Crystal record: FePt2Ag (P4/mmm)

FePt2Ag was modelled from FePd2Cu (P4/mmm; itself a constructed crystal) by replacing Cu by Ag, then replacing Pd by Pt.

How was it computed?
We optimised the atoms and lattice with plane-wave PBEsol in VASP, keeping the symmetry. For comparison we relaxed it with the machine-learned potential SevenNet-0.

Computing times, on virtual CPUs of a shared Intel Xeon server
Method | k-points | One run
PBEsol (VASP) | 15×15×6 | not given
r2SCAN+rVV10 (VASP) | 15×15×6 | not given
SevenNet-0 | n/a | under 1 s on 1 CPU
PBEsol+DMFT (w2dynamics) | 22×22×8 | 7.9 min on 8 CPUs
One run is the wall time to compute the 4-atom cell from scratch, at fixed geometry with those k-points, plus any analysis of its bands, orbitals and charges, which differs between methods. DMFT's k-points and times are for primitive cells, which can have fewer atoms, and one run covers its bands and all the iterations of its loop.

The anisotropy is the energy with the spins across an axis, as a mean over such directions, less that with them along it. Here that axis is the crystal's main axis of symmetry. It is the spin-orbit part alone, with no dipolar or shape energy, for a perfectly ordered crystal at 0 K, from the magnetic force theorem on a finer k-mesh than the one listed (in the first method, 23×23×9). In tests on 17 metals, PBEsol gave the measured sign for 16, but came within a factor of two for only 10. Bulk FePt2Ag was computed with parallel spins. At its relaxed geometry under PBEsol, the lower of two antiparallel starts ends within 15 meV per magnetic atom, so the true order is left open.

What does the calculation predict?
Property | Method and value
Formation energy (eV/atom) | PBEsol gives −0.121, SevenNet-0 gives −0.059
Spin moment per atom (μB) | PBEsol gives 0.87
Volume per atom (Å³) | PBEsol gives 14.55, SevenNet-0 gives 15.06
Magnetocrystalline anisotropy (positive for an easy axis), in meV/atom | PBEsol gives 0.962

It has no band gap in PBEsol, and the states at the Fermi level are mainly Fe d and Pt d. LDA in the program GPAW disagrees on the magnetocrystalline anisotropy (positive for an easy axis), giving 1.237 meV/atom. Dynamical mean-field theory (PBEsol+DMFT in w2dynamics; U = 6.6 eV and J = 0.82 eV on Fe d) describes the paramagnet at 600 K. Such results depend on U and J. The paramagnet is a bad metal, in which d electrons of Fe scatter too strongly to form quasiparticles, so it has no mass enhancement. It has unscreened d moments of up to 2.7 μB.

What is known of its stability?
At 0 K, PBEsol finds no imaginary vibration at the zone centre.

Where are the atoms?
The crystal is tetragonal, P4/mmm (No. 123), with a = 2.758 Å, c = 7.652 Å. Its sites are Fe 1a (0, 0, 0); Ag 1b (0, 0, 1/2); Pt 2h (1/2, 1/2, 0.226).